Relaxed structures: amorphous SiO2/HfO2 with an oxide layer of 50% Be and 50% Nd

Each slab has the added oxide between SiO2 below and HfO2 above. Learned potentials melted, quenched and relaxed it. DFT then relaxed only its middle, for up to 12 steps.

A slab (Be4Hf24Nd4O106Si24), relaxed in r2SCAN:
162
Lattice="10.5 0 0 0 10.5 0 0 0 29" pbc="T T F"
O 6.786 10.088 5.436
O 9.535 0.22 5.641
O 4.285 0.281 5.629
O 1.712 0.873 5.564
O 4.627 8.132 5.695
O 4.343 5.45 5.942
O 7.779 2.079 5.995
O 3.583 2.873 5.988
O 2.183 6.984 6.01
Si 5.308 9.598 6.046
Si 8.001 0.454 6.174
Si 3.167 1.306 6.197
O 9.868 6.897 6.32
Si 0.483 0.132 6.376
Si 3.774 6.914 6.407
O 8.024 4.979 6.587
O 0.832 9.074 6.649
Si 4.42 4.039 6.77
Si 0.841 7.464 6.798
Si 7.532 3.424 6.919
O 5.934 3.531 6.977
Si 8.569 6.41 7.209
O 7.524 7.674 7.451
O 5.565 9.463 7.643
O 7.997 10.326 7.703
O 0.487 0.898 7.822
O 3.092 1.121 7.802
O 3.866 6.94 8.051
Si 7.041 9.083 8.205
O 8.294 2.97 8.27
O 3.903 4.361 8.285
O 1.005 6.893 8.322
O 9.058 6.115 8.72
Si 1.804 0.98 8.767
Si 3.947 5.738 9.158
Si 10.47 6.331 9.442
O 1.753 2.434 9.525
O 0.454 4.848 9.774
O 7.263 8.923 9.758
O 1.948 10.263 9.823
Si 8.398 2.531 9.855
O 5.35 5.836 9.95
O 7.876 1.026 10.121
O 2.785 5.996 10.282
Si 0.812 3.403 10.382
O 9.896 2.627 10.483
O 10.416 7.392 10.696
O 7.45 3.486 10.759
Si 7.671 10.1 10.821
Nd 2.262 8.706 11.391
O 9.061 9.599 11.48
Si 5.381 6.022 11.562
O 6.265 10.127 11.647
O 1.738 3.873 11.682
Si 2.623 5.23 11.768
O 5.042 7.608 11.816
Si 9.648 8.162 12.028
O 4.202 5 12.128
O 6.81 5.589 12.13
Si 7.428 4.06 12.266
Si 5.355 9.09 12.486
O 2.015 6.393 12.678
O 8.506 7.374 12.737
O 3.889 9.65 12.819
O 8.946 4.124 12.852
O 0.496 8.467 12.947
O 6.393 3.387 13.299
O 6.313 8.85 13.792
O 7.918 0.806 13.859
Be 5.318 4.174 14.179
Si 9.449 4.435 14.4
O 5.28 5.732 14.439
O 9.962 5.972 14.507
Hf 1.197 6.976 14.491
Si 7.265 10.034 14.514
Nd 7.44 6.728 14.666
O 0.027 3.4 14.947
O 2.858 7.987 15.057
O 8.465 9.019 15.092
O 8.034 4.514 15.21
O 4.905 3.197 15.297
Nd 7.089 2.34 15.425
O 2.176 5.358 15.356
O 6.189 0.128 15.575
Nd 3.941 9.971 15.687
Hf 4.02 6.416 15.877
O 2.14 1.433 16.162
Hf 1.6 3.329 16.242
O 5.293 7.97 16.349
O 0.19 8.078 16.265
Si 9.556 9.287 16.326
O 10.224 0.221 16.511
Be 4.63 3.543 16.786
O 5.059 5.134 17.092
O 3.226 3.423 17.51
O 7.339 6.464 17.458
O 8.411 9.217 17.523
O 8.144 3.191 17.573
O 2.846 6.645 17.652
O 2.812 9.807 17.71
O 0.48 2.908 17.835
Hf 1.216 0.741 17.944
O 5.661 2.682 17.865
Hf 6.563 8.26 18.011
Hf 6.788 4.658 18.132
O 5.721 10.208 18.13
Hf 1.17 7.66 18.265
O 0.334 9.409 18.733
Be 6.165 1.189 18.772
O 10.344 6.493 18.982
Hf 9.283 2.846 19.111
Hf 4.007 2.954 19.339
O 5.029 7.969 19.277
Hf 4.058 9.947 19.334
O 10.245 1.143 19.429
Hf 3.884 6.215 19.352
Hf 9.004 9.991 19.357
O 7.717 1.201 19.497
O 2.549 1.195 19.566
O 5.343 4.709 19.605
O 8.27 4.757 19.696
O 5.03 1.236 19.847
O 2.69 4.641 19.839
O 2.485 8.021 19.809
O 7.757 8.359 19.788
Be 9.202 6.076 19.866
O 3.737 2.926 21.417
O 8.988 2.922 21.413
O 3.738 6.425 21.416
O 8.987 6.421 21.414
O 3.737 9.923 21.416
O 8.987 9.921 21.415
O 1.209 2.922 21.613
O 6.46 2.921 21.611
O 1.21 6.424 21.611
O 6.458 6.422 21.609
O 1.209 9.924 21.612
O 6.458 9.922 21.61
Hf 2.322 1.173 21.9
Hf 7.572 1.172 21.896
Hf 2.322 4.675 21.9
Hf 7.573 4.672 21.896
Hf 2.323 8.174 21.899
Hf 7.572 8.173 21.897
Hf 4.987 2.922 23.002
Hf 10.235 2.921 23
Hf 4.986 6.421 23
Hf 10.235 6.421 23
Hf 4.986 9.921 23.001
Hf 10.236 9.921 23.001
O 0.88 1.171 23.424
O 3.688 1.175 23.374
O 6.13 1.172 23.423
O 8.938 1.175 23.372
O 0.879 4.672 23.422
O 3.688 4.679 23.376
O 6.13 4.671 23.422
O 8.938 4.674 23.373
O 0.88 8.172 23.424
O 3.689 8.175 23.375
O 6.131 8.171 23.42
O 8.938 8.173 23.372

A slab (Be4Hf24Nd4O106Si24), relaxed in r2SCAN:
162
Lattice="10.5 0 0 0 10.5 0 0 0 28" pbc="T T F"
O 10.209 9.089 5.106
O 7.659 10.104 5.096
O 9.969 1.146 5.193
O 5.818 1.536 5.211
O 5.078 9.391 5.171
O 4.571 6.675 5.287
O 2.568 8.235 5.306
O 1.618 2.688 5.456
Si 9.177 10.267 5.626
Si 6.171 0 5.672
O 4.926 4.071 5.657
O 2.42 5.132 5.697
O 7.561 3.459 5.845
Si 4.148 8.184 5.76
Si 1.2 8.951 5.82
O 1.77 10.483 5.832
Si 0.911 1.338 5.962
Si 6.017 2.934 6.05
Si 4.015 5.354 6.075
Si 1.333 4.062 6.291
O 10.188 4.301 6.298
Si 8.727 3.839 6.935
O 0.701 8.116 7.124
O 6.209 0.022 7.302
O 9.097 10.41 7.266
O 4.386 8.223 7.383
O 0.667 1.459 7.562
O 5.759 2.565 7.621
O 4.184 5.686 7.684
O 1.819 3.884 7.812
O 8.077 5.046 7.796
O 8.884 2.545 7.908
Si 9.695 1.157 8.152
Si 5.887 1.155 8.412
Si 4.749 7.035 8.443
O 6.361 6.863 8.653
Si 0.97 7.788 8.659
O 1.29 6.223 8.89
Si 7.323 5.649 9.113
Si 1.625 4.654 9.23
O 4.606 0.847 9.307
O 2.141 8.722 9.282
O 7.153 1.275 9.412
O 10.146 8.296 9.469
O 9.967 0.54 9.627
O 3.974 7.038 9.837
O 6.447 4.586 10.011
O 2.962 4.364 10.117
O 0.401 4.18 10.237
O 8.347 6.298 10.211
Si 9.658 9.584 10.3
Si 3.129 8.257 10.483
O 8.044 9.586 10.485
Si 7.484 0.587 10.832
O 4.297 9.285 10.787
Si 4.569 0.345 10.853
O 6.05 0.342 11.605
Si 5.971 4.595 11.574
O 3.622 1.224 11.718
Si 3.147 4.714 11.698
O 4.596 5.438 11.845
Si 8.395 6.269 11.819
O 2.363 7.972 11.847
O 10.223 9.496 11.835
O 8.315 1.434 11.872
Si 0.391 4.506 11.851
O 1.753 5.399 12.141
O 5.771 3.108 12.17
O 9.742 5.576 12.293
O 7.097 5.468 12.41
Be 4.324 2.327 12.497
O 8.355 7.711 12.607
O 3.259 3.473 12.716
O 0.228 3.31 12.882
Si 9.446 8.902 13.123
Nd 7.001 1.651 13.651
Hf 2.351 8.397 13.771
O 0.121 8.228 14.049
O 4.323 8.875 14.036
O 8.43 9.81 14.002
Be 3.255 2.93 14.147
O 4.41 1.858 14.16
Nd 6.532 8.33 14.321
O 2.204 10.216 14.542
Nd 0.001 3.57 15.05
O 2.691 6.88 14.975
O 6.107 10.41 15.03
Hf 3.981 0.096 15.224
O 2.315 3.28 15.211
O 8.267 2.691 15.305
Be 10.167 7.79 15.473
O 8.702 7.358 15.683
O 0.739 7.883 16.612
O 0.683 2.073 16.741
Nd 7.65 0.026 16.822
O 1.132 5.052 16.837
O 6.508 8.3 16.82
O 6.114 1.819 16.882
O 6.419 5.12 16.879
Hf 2.568 6.664 16.882
O 3.632 9.139 16.949
O 3.652 4.923 16.95
O 3.383 1.241 17.096
Hf 7.503 3.31 17.096
Hf 2.483 3.208 17.195
O 8.969 4.777 17.32
Hf 7.768 6.635 17.31
O 9.601 10.043 17.895
Be 2.98 10.31 17.941
O 8.695 1.996 18.033
Hf 10.498 1.374 18.404
O 4.058 6.91 18.37
Hf 0.224 8.533 18.431
Hf 5.146 8.635 18.427
Hf 5.06 5.065 18.45
Hf 0.043 5.224 18.495
Hf 5.026 1.556 18.556
O 9.337 7.009 18.555
O 3.935 3.26 18.733
O 1.496 10.255 18.778
O 6.568 10.303 18.831
O 1.089 3.34 18.906
O 6.5 3.408 18.946
O 1.416 6.77 18.893
O 6.535 6.792 18.965
O 4.073 10.31 19.06
O 0.166 1.563 20.577
O 5.417 1.565 20.581
O 0.171 5.066 20.58
O 5.42 5.063 20.58
O 0.169 8.567 20.58
O 5.42 8.566 20.582
O 2.695 1.565 20.779
O 7.945 1.563 20.777
O 2.699 5.063 20.778
O 7.948 5.064 20.775
O 2.698 8.565 20.778
O 7.946 8.564 20.784
Hf 1.584 3.314 21.064
Hf 6.834 3.314 21.064
Hf 1.586 6.814 21.064
Hf 6.835 6.813 21.066
Hf 1.584 10.313 21.063
Hf 6.834 10.314 21.067
Hf 4.17 1.564 22.168
Hf 9.421 1.563 22.164
Hf 4.172 5.062 22.167
Hf 9.421 5.063 22.165
Hf 4.171 8.564 22.167
Hf 9.424 8.563 22.168
O 0.216 3.313 22.535
O 5.467 3.313 22.537
O 0.218 6.815 22.536
O 5.468 6.812 22.538
O 0.219 10.315 22.537
O 5.468 10.316 22.539
O 3.025 3.314 22.593
O 8.276 3.314 22.588
O 3.028 6.815 22.589
O 8.277 6.811 22.591
O 3.026 10.314 22.59
O 8.278 10.316 22.592

A slab (Be4Hf24Nd4O106Si24), relaxed in r2SCAN:
162
Lattice="10.5 0 0 0 10.5 0 0 0 29" pbc="T T F"
O 7.376 3.233 5.185
O 6.539 0.26 5.593
Si 7.037 1.801 5.971
O 9.09 5.178 6.086
O 6.461 5.6 6.139
Si 7.638 4.477 6.226
O 8.537 1.467 6.498
O 4.227 7.091 6.599
O 10.352 9.984 6.555
O 5.668 2.308 6.71
O 6.605 8.215 6.658
O 0.634 2.072 6.779
O 10.481 7.232 6.814
Si 6.073 9.755 6.81
O 4.453 9.65 6.947
Si 5.798 6.813 6.968
Si 9.944 0.983 7.085
O 2.06 8.692 7.08
O 3.15 3.108 7.176
O 0.946 4.693 7.187
Si 10.15 5.696 7.211
Si 0.469 8.68 7.331
Si 3.575 8.362 7.417
Si 1.544 3.213 7.516
O 7.687 3.846 7.724
Si 4.573 2.698 7.836
O 6.627 10.364 8.226
O 5.784 6.479 8.576
O 9.738 0.863 8.685
O 9.519 5.755 8.704
O 4.537 1.378 8.792
O 5.279 3.87 8.751
O 0.088 8.867 8.913
O 3.736 7.984 9.006
O 1.504 2.949 9.104
Si 6.876 3.673 9.109
Si 5.978 0.838 9.357
O 6.951 2.124 9.637
Si 4.742 6.97 9.749
Si 0.01 10.31 9.662
O 1.485 0.448 9.977
O 7.494 4.713 10.155
Si 8.978 5.455 10.198
Si 1.764 2.001 10.422
O 3.739 5.987 10.614
O 5.834 10.431 10.652
O 9.996 4.485 10.906
O 5.657 7.692 10.859
O 3.272 2.207 11.047
O 8.747 6.856 11.01
O 9.668 10.112 11.005
O 0.776 2.272 11.687
Be 10.164 3.357 11.819
Si 6.082 0.152 12.221
O 4.59 4.232 12.242
Si 3.703 5.621 12.208
Si 4.236 2.646 12.264
O 5.536 1.671 12.471
Si 5.626 7.803 12.468
Si 9.185 10.064 12.525
O 7.66 0.16 12.571
Si 8.592 7.09 12.611
O 5.324 9.361 12.889
O 2.27 5.508 12.995
O 4.497 6.785 13.03
O 7.042 7.338 13.034
O 9.288 8.529 13.086
O 9.538 3.018 13.185
Be 0.211 1.88 13.327
O 9.226 5.929 13.447
O 10.018 0.45 13.556
O 3.578 2.557 13.716
Be 9.244 4.425 13.872
Si 1.636 5.632 14.541
O 1.259 2.013 14.555
O 3.263 0.043 14.676
Si 2.798 1.557 14.717
O 0.319 4.656 14.798
O 8.033 4.196 14.965
Nd 8.155 1.661 15.05
O 6.589 10.402 15.108
O 1.399 7.1 15.186
O 2.714 4.868 15.551
Hf 4.878 9.929 15.754
Nd 10.056 8.61 15.867
Nd 5.008 3.934 15.951
O 3.316 2.232 16.119
O 4.502 8.132 16.192
Hf 1.241 3.313 16.384
Hf 9.129 4.949 16.435
O 9.134 0.105 16.498
O 6.409 2.292 16.465
O 9.766 2.816 16.544
O 8.774 6.975 16.891
Nd 2.989 6.839 17.222
O 1.326 1.347 17.278
O 0.468 4.973 17.336
O 4.818 5.433 17.595
O 4.722 0.179 17.721
O 0.678 9.37 17.709
Hf 10.007 1.022 18.026
O 7.971 4.787 18.018
Hf 3.047 1.574 18.242
O 2.231 3.473 18.234
O 4.607 2.86 18.32
Hf 6.305 1.682 18.423
O 8.247 1.857 18.544
Hf 7.963 6.857 18.84
O 1.185 6.81 18.858
O 6.44 8.192 18.885
O 3.14 8.476 19.074
Hf 1.084 4.754 19.332
O 10.367 2.964 19.373
Hf 4.934 4.579 19.423
Hf 4.913 9.332 19.417
O 9.325 8.147 19.541
Hf 1.064 8.626 19.454
Hf 8.499 3.656 19.623
O 6.49 3.153 19.786
O 9.913 0.057 19.889
O 6.296 0.29 19.91
O 3.049 0.549 19.899
O 3.075 5.352 19.918
O 9.65 5.475 19.918
O 6.529 5.759 19.953
Be 8.859 9.444 20.136
O 1.223 4.34 21.559
O 4.717 4.341 21.558
O 8.22 4.346 21.553
O 1.218 9.591 21.556
O 4.726 9.593 21.554
O 8.216 9.593 21.556
O 4.723 1.617 21.749
O 8.22 1.621 21.74
O 4.72 6.868 21.747
O 8.22 6.869 21.749
O 1.219 1.616 21.756
O 1.222 6.866 21.751
Hf 2.969 0.504 22.039
Hf 6.472 0.501 22.038
Hf 9.967 0.504 22.04
Hf 2.971 5.751 22.043
Hf 6.469 5.753 22.038
Hf 9.97 5.755 22.039
Hf 1.22 3.089 23.143
Hf 4.722 3.086 23.14
Hf 8.22 3.088 23.135
Hf 1.22 8.338 23.139
Hf 4.721 8.338 23.139
Hf 8.219 8.338 23.14
O 2.969 4.379 23.517
O 6.468 4.378 23.509
O 9.968 4.381 23.51
O 2.97 9.631 23.508
O 6.469 9.63 23.514
O 9.965 9.631 23.511
O 2.972 1.938 23.566
O 6.474 1.937 23.563
O 9.965 1.94 23.566
O 2.972 7.19 23.567
O 6.469 7.187 23.566
O 9.97 7.189 23.565

A slab (Be4Hf24Nd4O106Si24), relaxed in r2SCAN:
162
Lattice="10.5 0 0 0 10.5 0 0 0 29" pbc="T T F"
O 6.931 1.698 5.369
O 6.355 4.455 5.598
O 7.755 9.486 5.593
O 8.863 3.273 5.718
O 6.727 7.056 5.868
Si 7.271 3.165 6.013
O 9.401 7.14 5.956
Si 6.895 0.259 6.17
O 0.881 2.665 6.206
O 5.298 10.439 6.173
O 4.234 6.1 6.283
Si 8.002 7.991 6.255
Si 5.842 5.8 6.414
O 1.516 6.285 6.421
O 3.029 1.208 6.791
O 3.01 3.944 6.813
Si 10.006 3.238 6.855
Si 2.876 5.554 7.007
Si 10.464 6.344 6.962
Si 2.219 2.569 7.125
O 10.113 4.796 7.301
Si 4.367 0.51 7.376
O 7.133 3.147 7.626
O 7.339 0.576 7.729
O 8.03 8.326 7.839
O 6.109 5.636 8.001
O 9.803 2.257 8.173
O 5.075 1.674 8.278
O 4.183 9.731 8.338
O 10.271 7.116 8.386
Si 6.678 1.872 8.496
O 2.779 5.827 8.606
O 1.797 2.549 8.705
Si 8.895 7.682 9.044
Si 6.246 6.302 9.448
Si 0.414 2.81 9.56
O 5.361 7.652 9.616
O 7.845 6.591 9.73
Si 4.476 9.029 9.764
O 7.099 1.861 10.046
O 0.843 4.474 10.086
Si 2.015 5.63 10.05
O 9.278 8.752 10.139
O 2.962 8.649 10.219
O 5.682 5.074 10.365
O 9.45 3.01 10.461
O 1.232 6.866 10.812
O 5.157 9.999 10.833
O 1.084 2.066 10.946
Si 8.398 1.892 11.006
O 3.733 2.987 10.96
O 3.213 5.432 11.148
Si 4.473 4.416 11.233
O 9.145 0.503 11.312
Si 1.936 8.244 11.361
Si 9.636 9.46 11.532
O 0.764 9.301 11.714
Be 4.605 0.548 11.752
Si 2.492 2.194 11.768
O 3.154 0.797 12.134
O 8.001 2.62 12.404
Nd 10.162 4.115 12.483
O 5.244 4.222 12.646
O 2.828 7.934 12.711
O 8.935 8.785 12.788
O 5.67 1.223 12.864
Be 6.625 2.481 13.081
O 1.951 3.072 13.077
O 5.399 6.962 13.394
O 8.38 5.377 13.536
Si 4.14 7.921 13.636
O 4.584 9.512 13.843
Hf 6.43 5.241 13.852
Be 8.024 8.786 13.958
Si 5.671 0.21 14.13
O 7.13 10.083 14.331
O 6.596 3.192 14.457
O 0.541 4.63 14.657
O 1.715 1.18 15.229
Hf 1.88 3.175 15.185
O 3.564 7.642 15.153
O 8.066 7.904 15.225
O 5.12 0.876 15.539
Nd 9.447 6.052 15.567
Be 0.35 0.586 15.662
O 9.712 1.623 15.682
O 3.756 3.353 15.7
O 5.714 5.233 15.789
Nd 2.997 9.925 15.829
Hf 5.63 2.998 16.151
O 0.538 9.606 16.178
O 8.528 4.114 16.306
Si 8.751 2.556 16.579
Nd 7.525 9.715 16.611
Hf 4.607 6.695 16.665
O 7.362 1.73 16.807
O 5.35 8.532 17.172
O 1.42 3.247 17.27
O 2.888 6.46 17.563
O 9.644 7.308 17.711
O 2.387 9.748 18.017
O 9.539 2.624 18.11
Hf 0.389 8.991 18.132
O 9.257 10.178 18.113
O 5.689 3.156 18.299
O 5.699 6.359 18.4
Si 0.486 3.41 18.535
O 6.716 10.134 18.785
O 0.419 4.937 19.096
Hf 5.693 8.38 19.225
Hf 5.815 1.263 19.449
Hf 9.451 1.054 19.505
Hf 5.836 4.768 19.539
Hf 2.494 6.138 19.473
Hf 9.206 6.353 19.455
O 7.854 4.948 19.56
Hf 2.668 0.377 19.678
O 4.467 10.066 19.716
O 0.668 2.378 19.841
O 0.617 10.311 19.754
O 3.917 1.99 19.92
O 3.846 4.806 19.852
O 0.658 7.49 19.866
O 7.599 7.703 19.941
O 7.623 1.974 20.023
O 3.926 7.574 19.994
O 2.333 1.038 21.597
O 5.835 1.038 21.596
O 9.331 1.032 21.594
O 2.327 6.287 21.595
O 5.833 6.289 21.592
O 9.336 6.282 21.593
O 2.333 3.563 21.785
O 5.832 3.564 21.783
O 9.332 3.558 21.789
O 2.333 8.813 21.786
O 5.832 8.815 21.784
O 9.334 8.809 21.785
Hf 0.583 2.444 22.077
Hf 4.082 2.447 22.078
Hf 7.581 2.445 22.079
Hf 0.582 7.693 22.079
Hf 4.081 7.699 22.075
Hf 7.582 7.696 22.073
Hf 2.332 5.031 23.177
Hf 5.833 5.032 23.174
Hf 9.333 5.03 23.177
Hf 2.333 10.28 23.178
Hf 5.833 10.281 23.177
Hf 9.333 10.278 23.177
O 0.58 1.07 23.549
O 4.083 1.072 23.548
O 4.081 6.323 23.545
O 7.582 6.323 23.545
O 7.583 1.072 23.553
O 0.584 3.879 23.603
O 4.083 3.882 23.603
O 7.58 3.882 23.603
O 0.58 6.32 23.553
O 0.583 9.129 23.605
O 4.084 9.13 23.605
O 7.582 9.13 23.6

A slab (Be4Hf24Nd4O106Si24), relaxed in r2SCAN:
162
Lattice="10.5 0 0 0 10.5 0 0 0 29" pbc="T T F"
O 0.493 5.216 5.442
O 2.573 7.153 5.63
O 10.473 7.84 5.885
O 10.097 2.412 6.045
Si 1.056 6.641 6.067
O 5.292 7.533 6.149
O 3.752 9.564 6.182
O 7.954 8.522 6.295
Si 0.107 3.94 6.434
O 7.368 5.939 6.51
Si 3.743 7.962 6.482
O 5.491 1.182 6.648
Si 6.806 7.455 6.765
Si 9.496 8.738 6.837
O 10.063 10.273 6.772
O 2.925 1.389 6.921
Si 4.159 0.345 7.074
O 1.523 3.655 7.138
O 8.011 1.134 7.182
Si 9.605 1.288 7.154
O 6.892 3.44 7.302
O 9.396 4.462 7.372
Si 7.82 4.749 7.535
Si 6.64 1.864 7.579
O 1.114 6.364 7.659
Si 2.595 2.684 7.811
O 3.295 7.754 8.046
O 3.906 3.559 8.13
O 6.683 7.696 8.377
O 9.544 8.254 8.398
O 10.08 1.79 8.648
O 5.128 5.672 8.598
O 4.412 10.347 8.61
Si 2.109 6.927 8.791
O 6.284 1.548 9.145
O 7.615 5.301 9.053
O 2.072 2.208 9.248
Si 4.027 4.717 9.251
Si 6.416 6.373 9.261
O 2.706 5.618 9.544
O 1.397 7.995 9.723
Si 5.222 0.532 9.796
Si 0.491 2.397 9.823
Si 10.282 8.065 9.831
O 10.429 3.907 10.168
O 9.92 6.602 10.445
O 4.601 4.022 10.597
O 4.086 1.364 10.718
O 10.025 9.368 10.724
O 6.498 6.754 10.828
O 6.014 10.164 10.889
O 0.203 1.457 11.089
Si 9.979 5.138 11.16
Be 5.021 2.79 11.32
O 1.963 10.221 11.582
Si 0.307 10.438 11.686
O 8.464 5.119 11.85
Si 3.128 0.735 11.975
Si 7.319 6.307 12.158
O 6.037 2.003 12.26
Si 5.897 0.371 12.374
O 0.505 5.051 12.402
O 4.312 0 12.828
O 2.639 1.982 12.835
O 7.89 7.556 13.016
O 6.322 5.452 13.098
O 10.216 10.27 13.129
O 6.657 10.083 13.523
O 10.034 2.828 13.728
Si 0.413 4.194 13.831
Be 7.325 8.762 13.938
Nd 7.923 3.618 14.267
O 1.963 3.952 14.281
Si 2.639 2.486 14.402
Si 5.824 5.838 14.646
O 5.254 7.34 14.724
O 10.028 5.121 14.827
O 4.14 2.24 14.982
O 4.823 4.689 15.032
Nd 9.667 7.358 15.023
Nd 9.967 0.637 15.198
Nd 4.727 10.41 15.287
O 1.683 1.616 15.364
O 7.805 1.759 15.413
O 7.265 5.548 15.428
O 7.846 8.796 15.369
O 3.263 8.72 15.597
O 0.477 9.029 15.645
Be 4.041 7.419 15.69
Be 4.64 3.495 15.98
O 3.719 6.55 16.924
O 5.886 3.298 17.045
O 3.41 3.604 17.11
Hf 1.902 9.045 17.095
O 6.041 0.018 17.178
O 3.336 0.272 17.158
O 8.505 3.678 17.238
O 1.085 7.014 17.247
O 8.816 7.094 17.155
O 8.637 0.143 17.279
O 0.772 0.336 17.331
O 0.893 3.659 17.343
O 6.265 7.178 17.397
Hf 7.445 1.871 17.464
Hf 7.503 8.859 17.474
Hf 2.115 1.924 17.592
Hf 2.231 5.303 17.643
Hf 7.513 5.467 17.559
O 3.625 8.738 18.612
Hf 4.769 7.073 18.73
Hf 4.711 0.025 18.784
Hf 4.787 3.529 18.794
Hf 9.973 3.648 18.792
Hf 10.162 7.146 18.776
Hf 9.966 0.127 18.858
O 3.602 1.868 19.04
O 8.881 1.913 18.991
O 8.934 5.441 19.023
O 8.884 8.816 18.985
O 6.186 5.225 19.124
O 3.616 5.303 19.105
O 0.913 8.904 19.122
O 6.161 1.835 19.191
O 6.132 8.93 19.229
O 0.907 1.901 19.269
O 0.94 5.392 19.257
O 5.027 0.111 20.894
O 10.278 0.108 20.89
O 5.027 3.615 20.896
O 10.279 3.61 20.886
O 5.027 7.111 20.897
O 10.276 7.109 20.887
O 2.307 0.108 21.094
O 7.557 0.107 21.08
O 2.308 3.606 21.09
O 7.557 3.608 21.082
O 2.308 7.109 21.092
O 7.554 7.106 21.088
Hf 1.194 1.857 21.375
Hf 6.442 1.857 21.372
Hf 1.195 5.358 21.372
Hf 6.44 5.355 21.379
Hf 1.194 8.857 21.375
Hf 6.442 8.858 21.374
Hf 3.781 0.108 22.482
Hf 9.028 0.105 22.472
Hf 3.78 3.607 22.483
Hf 9.03 3.605 22.471
Hf 3.78 7.108 22.484
Hf 9.031 7.104 22.473
O 5.077 1.861 22.848
O 10.325 1.86 22.846
O 10.326 5.355 22.843
O 10.326 8.854 22.846
O 2.635 1.858 22.907
O 7.884 1.855 22.895
O 2.634 5.358 22.903
O 5.077 5.358 22.858
O 7.885 5.353 22.901
O 2.636 8.858 22.907
O 5.079 8.86 22.852
O 7.886 8.858 22.896

A slab (Be4Hf24Nd4O106Si24), relaxed in r2SCAN:
162
Lattice="10.5 0 0 0 10.5 0 0 0 28" pbc="T T F"
O 1.396 0.926 5.087
O 4.021 1.155 5.128
O 2.792 8.955 5.133
O 6.609 2.054 5.282
O 0.823 3.657 5.392
Si 2.76 0.124 5.547
O 9.337 1.757 5.534
O 4.261 6.503 5.584
O 4.731 3.863 5.657
Si 0.438 2.083 5.777
Si 5.057 2.26 5.815
O 1.676 6.366 5.981
Si 2.963 7.455 5.964
O 9.622 5.495 6.193
Si 7.914 2.068 6.287
Si 0.707 5.04 6.33
Si 5.08 5.308 6.382
O 6.716 5.609 6.394
O 8.079 3.522 6.991
Si 8.201 5.135 6.963
O 2.84 0.066 7.166
O 0.707 1.94 7.359
O 5.08 1.998 7.427
O 3.342 8.028 7.441
O 7.493 1.018 7.478
O 5.368 9.921 7.741
O 1.086 4.467 7.843
O 4.499 5.243 7.911
Si 3.788 9.513 7.934
Si 6.01 0.874 8.157
O 8.447 5.785 8.42
Si 0.792 3.009 8.562
O 9.239 8.278 9.245
O 9.858 3.053 9.351
Si 4.625 5.492 9.497
O 3.559 9.542 9.526
O 1.781 2.264 9.628
O 9.415 0.455 9.747
O 5.951 1.189 9.728
Si 8.824 6.75 9.662
O 4.388 7.058 9.834
O 6.087 5.018 10.016
O 3.566 4.577 10.325
Si 9.363 1.941 10.425
Si 9.255 9.46 10.371
O 7.508 7.018 10.557
Si 4.029 8.419 10.609
O 9.9 6.038 10.683
O 7.908 2.325 10.999
Si 6.336 1.906 11.134
Si 1.635 1.759 11.173
Si 6.76 5.788 11.304
O 0.049 9.098 11.273
O 7.918 9.554 11.272
O 2.682 8.204 11.5
O 5.273 9 11.451
O 0.039 1.892 11.602
O 5.301 3.058 11.624
O 1.982 0.252 11.699
Si 3.822 3.788 11.726
O 2.695 2.661 11.947
O 7.955 4.924 12.019
Si 1.497 9.2 11.957
Si 9.465 5.563 12.207
Si 6.562 9.669 12.161
O 6.231 0.78 12.292
O 5.67 6.34 12.29
O 0.006 4.44 12.817
O 3.586 4.832 12.96
Be 4.621 6.059 13.33
O 9.396 6.732 13.285
O 1.266 8.912 13.537
O 6.836 9.21 13.671
Si 0.534 4.092 14.325
O 3.933 7.257 14.273
O 4.388 2.697 14.388
Nd 0.356 0.637 14.489
Be 5.89 2.349 14.514
O 1.543 2.82 14.453
O 8.651 1.396 14.598
O 7.045 3.347 14.621
O 5.325 5.318 14.649
Be 8.476 2.883 14.879
Be 6.68 4.733 15.04
O 1.464 5.239 15.04
Hf 3.374 4.351 15.052
Hf 2.449 8.319 15.118
O 2.596 10.357 15.117
O 9.387 9.463 15.217
Hf 7.569 10.306 15.225
O 5.828 0.97 15.316
O 9.718 3.816 15.293
Nd 9.287 7.266 15.393
Hf 3.884 1.203 15.725
Hf 5.424 7.032 15.883
O 7.262 5.73 16.084
O 7.008 8.445 16.176
O 0.983 7.776 16.389
O 4.064 8.56 16.487
O 3.889 5.695 16.572
O 0.359 1.179 16.695
O 3.438 2.988 16.727
O 7.593 0.167 17.368
O 7.714 3.392 17.513
O 3.807 0.577 17.64
Nd 0.167 3.399 17.693
O 8.679 7.108 17.912
O 5.836 6.999 17.991
Hf 7.447 8.74 18.148
Hf 7.505 5.302 18.171
Hf 3.855 9.171 18.364
Hf 0.372 0.464 18.52
Hf 4.048 5.787 18.544
Hf 7.453 1.768 18.602
Hf 3.652 2.41 18.704
Nd 0.482 7.444 18.695
O 2.884 7.364 18.682
O 1.739 1.92 18.842
O 9.474 1.867 18.94
O 5.578 2.004 19.01
O 2.591 4.399 18.951
O 5.706 4.651 19.043
O 9.334 4.798 18.991
O 9.402 9.416 18.985
O 1.925 9.628 19.006
O 5.739 9.438 19.062
O 0.48 0.605 20.667
O 3.99 0.605 20.669
O 7.48 0.605 20.67
O 0.485 5.856 20.667
O 3.988 5.854 20.668
O 7.482 5.855 20.668
O 0.485 3.325 20.856
O 3.987 3.324 20.858
O 7.489 3.325 20.86
O 0.48 8.576 20.87
O 3.984 8.575 20.867
O 7.478 8.574 20.869
Hf 2.236 4.439 21.145
Hf 5.737 4.442 21.145
Hf 9.236 4.44 21.146
Hf 2.232 9.687 21.151
Hf 5.732 9.692 21.157
Hf 9.229 9.688 21.154
Hf 0.483 1.852 22.25
Hf 3.984 1.853 22.252
Hf 7.484 1.854 22.254
Hf 0.481 7.099 22.256
Hf 3.983 7.1 22.256
Hf 7.479 7.099 22.258
O 2.232 0.553 22.623
O 5.733 0.557 22.633
O 9.23 0.554 22.626
O 2.232 5.8 22.623
O 5.733 5.802 22.627
O 9.233 5.802 22.625
O 2.233 2.995 22.67
O 5.735 2.999 22.671
O 9.237 2.997 22.676
O 2.232 8.243 22.679
O 5.729 8.246 22.685
O 9.228 8.243 22.681
